Relaxed structures: F-43m TiPtGe(110) on I-42d CuGaS2(110)

3 cells of TiPtGe(110) on 2 of CuGaS2(110), with [1-1-2] along [1-10]; the film is strained by +3.2% and +1.7% in the plane and −2.2% along its normal. The learned potential PET-MAD placed the film on the substrate, for up to three pairs of terminations. DFT then relaxed up to 6 Å on each side of the interface, with the rest of the substrate held and the rest of the film rigid, and the same atoms of each slab alone.

The interface (24 Cu, 24 Ga, 33 Ge, 33 Pt, 48 S and 33 Ti atoms), relaxed in r2SCAN+rVV10:
195
Lattice="4.3727 6.0972 0 -8.5019 6.0972 0 0 0 57.6" pbc="T T F"
S -3.189 2.337 7.126
S -5.254 8.434 7.126
S -7.486 5.406 7.45
S -1.048 5.406 7.45
Cu -1.369 3.237 7.979
Ga -5.573 6.471 7.971
Ga 0.864 6.471 7.971
Cu -3.434 9.334 7.979
Cu -6.149 8.968 9.147
Cu 0.289 8.968 9.147
S -4.242 5.25 9.325
S 2.195 5.25 9.325
Ga -2.126 6.092 9.323
Ga 4.312 6.092 9.323
S 0.088 2.283 9.358
S -1.976 8.38 9.358
S -3.174 2.287 11.192
Ga -1.013 3.061 11.202
S -7.455 5.346 11.209
S -1.018 5.346 11.209
Cu -5.294 6.093 11.187
Cu 1.143 6.093 11.187
S -5.239 8.384 11.192
Ga -3.078 9.158 11.202
Cu 0 0 13.078
S 0.029 2.285 13.08
Ga -4.251 3.049 13.078
Ga 2.186 3.049 13.078
S -4.22 5.337 13.076
S 2.218 5.337 13.076
Cu -2.065 6.097 13.078
S -2.035 8.382 13.08
S -3.187 2.288 14.956
Cu -1.032 3.049 14.954
S -1.003 5.334 14.952
Ga -5.283 6.097 14.954
Ga 1.154 6.097 14.954
S -5.252 8.385 14.956
Cu -3.097 9.146 14.954
S -3.067 11.431 14.952
Ga 0 0 16.83
S 0.031 2.288 16.828
Cu -4.251 3.049 16.83
Cu 2.186 3.049 16.83
S -4.221 5.334 16.831
S 2.216 5.334 16.831
Ga -2.065 6.097 16.83
S -2.033 8.385 16.828
Ga -1.032 3.049 18.705
S -7.438 5.337 18.707
S -1.001 5.337 18.707
Cu -5.283 6.097 18.705
Cu 1.154 6.097 18.705
S -5.254 8.382 18.704
S 1.183 8.382 18.704
Ga -3.097 9.146 18.705
Cu 0 0 20.581
S 0.029 2.285 20.583
Ga -4.251 3.049 20.581
Ga 2.186 3.049 20.581
S -4.22 5.337 20.579
S 2.218 5.337 20.579
Cu -2.065 6.097 20.581
S -2.035 8.382 20.583
S -3.187 2.288 22.459
Cu -1.032 3.049 22.457
S -1.003 5.334 22.455
Ga -5.283 6.097 22.457
Ga 1.154 6.097 22.457
S -5.252 8.385 22.459
Cu -3.097 9.146 22.457
S -3.067 11.431 22.455
S 0.13 2.285 24.273
Ga -2.112 6.137 24.294
Ga 4.361 6.089 24.316
S -1.983 8.424 24.318
Cu -4.188 3.098 24.352
S 2.203 5.324 24.355
S -4.267 5.391 24.37
Cu -6.212 9.129 24.403
Ga -0.994 3.074 26.069
S -3.081 2.321 26.203
S -1.041 5.367 26.182
Cu 1.118 6.167 26.181
Ga -3.029 9.168 26.221
S -3.167 11.456 26.227
S -5.151 8.343 26.273
Cu -5.049 6.03 26.696
Ga -4.093 3.985 27.605
Cu -2.593 5.883 27.782
S 0.183 2.308 27.95
S -1.572 8.463 27.893
Cu 3.987 6.079 28.005
S 1.689 5.377 28.246
Ga -5.959 9.221 28.265
S -6.009 5.715 28.912
Ge -2.985 4.423 29.928
Ti -0.118 5.425 29.954
Pt -2.245 7.04 30.037
Ti -7.163 7.463 30.037
Ti -1.519 9.667 30.038
Pt -0.84 2.989 30.131
Ge -4.331 8.644 30.156
Ge 2.933 6.578 30.294
Pt -3.631 11.082 30.296
Ti -3.676 6.5 32.014
Ge -0.797 7.572 32.043
Ti -2.346 2.471 32.081
Ge 0.594 3.471 32.116
Pt -4.414 3.986 32.096
Pt 1.252 6.001 32.07
Pt -5.812 8.032 32.148
Ge -6.495 5.536 32.227
Ti -5.131 10.538 32.181
Ti -0.163 5.488 34.146
Pt -2.247 7.03 34.129
Ti -1.519 9.55 34.147
Pt -0.89 2.97 34.158
Ge -2.978 4.52 34.159
Ge 2.749 6.547 34.153
Ti -7.291 7.521 34.178
Ge -4.337 8.557 34.18
Pt -3.644 11.091 34.198
Ti -2.342 2.443 36.21
Ge 0.577 3.486 36.21
Pt -4.449 3.979 36.21
Ge -6.549 5.519 36.21
Pt 1.3 6.011 36.21
Ti -3.719 6.508 36.21
Ge -0.8 7.551 36.21
Pt -5.826 8.043 36.21
Ti -5.095 10.573 36.21
Pt -0.887 2.962 38.262
Ge -2.986 4.502 38.262
Ti -0.156 5.492 38.263
Ge 2.763 6.535 38.262
Pt -2.263 7.027 38.262
Ti -7.282 7.524 38.263
Ge -4.362 8.567 38.262
Ti -1.532 9.557 38.263
Pt -3.639 11.092 38.262
Ti -2.342 2.443 40.315
Ge 0.577 3.486 40.315
Pt -4.449 3.979 40.315
Ge -6.549 5.519 40.315
Pt 1.3 6.011 40.315
Ti -3.719 6.508 40.315
Ge -0.8 7.551 40.315
Pt -5.826 8.043 40.315
Ti -5.095 10.573 40.315
Pt -0.887 2.962 42.367
Ge -2.986 4.502 42.367
Ti -0.156 5.492 42.368
Ge 2.763 6.535 42.367
Pt -2.263 7.027 42.367
Ti -7.282 7.524 42.368
Ge -4.362 8.567 42.367
Ti -1.532 9.557 42.368
Pt -3.639 11.092 42.367
Ti -2.342 2.443 44.42
Ge 0.577 3.486 44.42
Pt -4.449 3.979 44.42
Ge -6.549 5.519 44.42
Pt 1.3 6.011 44.42
Ti -3.719 6.508 44.42
Ge -0.8 7.551 44.42
Pt -5.826 8.043 44.42
Ti -5.095 10.573 44.42
Pt -0.88 2.968 46.471
Ge -2.982 4.506 46.457
Ti -0.151 5.495 46.463
Ge 2.767 6.539 46.457
Pt -2.257 7.033 46.471
Ti -7.276 7.528 46.463
Ge -4.359 8.571 46.457
Ti -1.527 9.56 46.463
Pt -3.633 11.098 46.471
Ti -2.37 2.439 48.518
Ge 0.604 3.502 48.47
Pt -4.464 3.981 48.512
Ge -6.521 5.534 48.47
Pt 1.285 6.013 48.512
Ti -3.746 6.504 48.518
Ge -0.772 7.566 48.47
Pt -5.84 8.046 48.512
Ti -5.123 10.569 48.518
Pt -0.892 2.973 50.406
Pt -2.268 7.037 50.406
Pt -3.645 11.102 50.406
Ge -2.889 4.553 50.502
Ti -0.242 5.469 50.466
Ge 2.86 6.585 50.502
Ti -7.367 7.502 50.466
Ge -4.265 8.617 50.502
Ti -1.618 9.534 50.466

The strained slab of F-43m TiPtGe(110) alone (33 Ge, 33 Pt and 33 Ti atoms), relaxed in r2SCAN+rVV10:
99
Lattice="4.3727 6.0972 0 -8.5019 6.0972 0 0 0 33.6" pbc="T T F"
Ti -0.108 5.497 6.615
Ge 2.864 6.573 6.6
Ti -7.305 7.502 6.633
Ge -4.232 8.606 6.64
Ti -1.577 9.53 6.639
Pt -0.795 2.981 6.736
Ge -2.774 4.571 6.695
Pt -2.175 7.055 6.742
Pt -3.582 11.112 6.738
Ti -2.347 2.414 8.625
Pt -4.448 3.97 8.612
Pt 1.302 6.002 8.643
Ti -3.735 6.492 8.63
Pt -5.831 8.031 8.631
Ti -5.111 10.554 8.634
Ge 0.627 3.5 8.668
Ge -6.501 5.526 8.662
Ge -0.741 7.562 8.669
Pt -0.867 2.957 10.694
Ge -2.962 4.502 10.681
Ti -0.152 5.477 10.69
Ge 2.791 6.534 10.691
Pt -2.244 7.025 10.693
Ti -7.275 7.51 10.684
Ge -4.338 8.567 10.685
Ti -1.522 9.543 10.678
Pt -3.616 11.085 10.694
Ti -2.324 2.436 12.735
Ge 0.595 3.479 12.734
Pt -4.431 3.971 12.734
Ge -6.531 5.511 12.734
Pt 1.318 6.004 12.734
Ti -3.701 6.501 12.735
Ge -0.782 7.544 12.734
Pt -5.808 8.036 12.734
Ti -5.077 10.566 12.735
Pt -0.868 2.955 14.787
Ge -2.968 4.495 14.787
Ti -0.138 5.484 14.787
Ge 2.781 6.528 14.787
Pt -2.245 7.02 14.787
Ti -7.263 7.517 14.787
Ge -4.344 8.56 14.787
Ti -1.514 9.549 14.787
Pt -3.621 11.085 14.787
Ti -2.324 2.436 16.84
Ge 0.595 3.479 16.84
Pt -4.431 3.971 16.84
Ge -6.531 5.511 16.84
Pt 1.318 6.004 16.84
Ti -3.701 6.501 16.84
Ge -0.782 7.544 16.84
Pt -5.808 8.036 16.84
Ti -5.077 10.566 16.84
Pt -0.868 2.955 18.892
Ge -2.968 4.495 18.892
Ti -0.138 5.484 18.892
Ge 2.781 6.528 18.892
Pt -2.245 7.02 18.892
Ti -7.263 7.517 18.892
Ge -4.344 8.56 18.892
Ti -1.514 9.549 18.892
Pt -3.621 11.085 18.892
Ti -2.324 2.436 20.945
Ge 0.595 3.479 20.945
Pt -4.431 3.971 20.945
Ge -6.531 5.511 20.945
Pt 1.318 6.004 20.945
Ti -3.701 6.501 20.945
Ge -0.782 7.544 20.945
Pt -5.808 8.036 20.945
Ti -5.077 10.566 20.945
Pt -0.862 2.961 22.995
Ge -2.964 4.499 22.982
Ti -0.133 5.488 22.988
Ge 2.785 6.532 22.982
Pt -2.239 7.026 22.995
Ti -7.258 7.521 22.988
Ge -4.34 8.564 22.982
Ti -1.509 9.553 22.988
Pt -3.615 11.091 22.995
Ti -2.352 2.432 25.043
Ge 0.622 3.494 24.995
Pt -4.446 3.974 25.036
Ge -6.503 5.527 24.995
Pt 1.303 6.006 25.036
Ti -3.728 6.497 25.043
Ge -0.754 7.559 24.995
Pt -5.822 8.039 25.036
Ti -5.104 10.561 25.043
Pt -0.874 2.965 26.93
Pt -2.25 7.03 26.93
Pt -3.627 11.095 26.93
Ge -2.871 4.545 27.026
Ti -0.224 5.462 26.99
Ge 2.878 6.578 27.026
Ti -7.349 7.495 26.99
Ge -4.247 8.61 27.026
Ti -1.6 9.527 26.99
